Relaxed structures from a DFT study of a free-standing (110) film of 5 cation layers cut from α-PbO2-type (Pbcn) SnO2; indexed on a 4.7 × 5.7 × 5.2 Å cell, bare

They can include metastable forms, forms that only their symmetry keeps from distorting, and reference structures, such as a clean host or a free molecule. Many lattices were held, and may come from another functional. Learned potentials proposed many of the starting structures, and made any amorphous part.

A film (40 O and 20 Sn atoms), relaxed in r2SCAN+rVV10:
60
Lattice="5.2296 0 0 0 7.4267 0 0 0 31" pbc="T T F"
O 0.314 0.025 6.991
O 2.317 3.738 6.991
O 4.845 2.815 7.675
O 3.015 6.528 7.675
Sn 4.011 0.961 7.758
Sn 3.85 4.675 7.758
O 2.244 1.406 8.613
O 0.387 5.119 8.613
Sn 1.341 3.237 8.72
Sn 1.29 6.951 8.719
O 4.854 0.469 9.54
O 3.007 4.183 9.54
O 0.443 3.021 10.578
O 2.188 6.734 10.578
Sn 3.912 0.208 11.295
Sn 3.949 3.921 11.295
O 3.043 2.034 11.411
O 4.818 5.747 11.411
O 0.414 0.654 12.33
O 2.217 4.368 12.33
Sn 1.321 2.467 12.436
Sn 1.31 6.18 12.436
O 4.84 3.403 13.096
O 3.02 7.117 13.096
O 2.215 2.256 14.26
O 0.416 5.969 14.26
Sn 3.927 3.2 14.908
Sn 3.934 6.913 14.908
O 4.822 1.305 15.056
O 3.038 5.018 15.056
O 0.423 3.634 15.944
O 2.207 7.348 15.943
Sn 1.319 1.739 16.092
Sn 1.312 5.452 16.092
O 3.03 2.683 16.74
O 4.83 6.396 16.74
O 0.405 1.536 17.904
O 2.225 5.25 17.904
Sn 3.925 2.472 18.564
Sn 3.935 6.186 18.564
O 3.029 0.571 18.67
O 4.831 4.285 18.67
O 2.203 2.906 19.589
O 0.427 6.619 19.589
Sn 1.297 1.018 19.705
Sn 1.333 4.731 19.705
O 4.802 1.919 20.422
O 3.057 5.632 20.422
O 2.238 0.757 21.46
O 0.392 4.47 21.46
Sn 3.904 1.703 22.281
Sn 3.955 5.416 22.28
O 3.002 3.534 22.387
O 4.858 7.248 22.387
Sn 1.395 0.265 23.242
Sn 1.234 3.978 23.242
O 0.4 2.125 23.325
O 2.23 5.838 23.325
O 2.928 1.202 24.009
O 4.931 4.915 24.009
